Relaxed crystal structures

Li2NiN (P4/mmm), relaxed in r2SCAN:
{"group": "P4/mmm", "cell": {"a": 4.038, "c": 3.472}, "sites": [["N", "1a", 0, 0, 0], ["Ni", "1b", 0, 0, 0.5], ["Li", "2f", 0, 0.5, 0]]}

LiNi2N (P4/mmm), relaxed in r2SCAN:
{"group": "P4/mmm", "cell": {"a": 3.587, "c": 4.124}, "sites": [["N", "1a", 0, 0, 0], ["Li", "1b", 0, 0, 0.5], ["Ni", "2f", 0, 0.5, 0]]}

RbNi2N (Fd-3m), relaxed in r2SCAN:
{"group": "Fd-3m", "origin": 2, "cell": {"a": 8.354}, "sites": [["N", "8a", 0.125, 0.125, 0.125], ["Rb", "8b", 0.375, 0.375, 0.375], ["Ni", "16c", 0, 0, 0]]}

Na2NiN (P2/c), relaxed in r2SCAN:
{"group": "P2/c", "cell": {"a": 5.936, "b": 5.171, "c": 8.736, "beta": 116.15}, "sites": [["Na", "4g", 0.1952, 0.2257, 0.0611], ["Na", "4g", 0.3022, 0.2736, 0.4147], ["Ni", "4g", 0.2732, 0.2375, 0.7478], ["N", "2e", 0, 0.9011, 0.25], ["N", "2f", 0.5, 0.5353, 0.25]]}

LiNi2N (P4/mbm), relaxed in r2SCAN:
{"group": "P4/mbm", "cell": {"a": 4.925, "c": 4.128}, "sites": [["Li", "2a", 0, 0, 0], ["Ni", "4h", 0.1857, 0.6857, 0.5], ["N", "2b", 0, 0, 0.5]]}
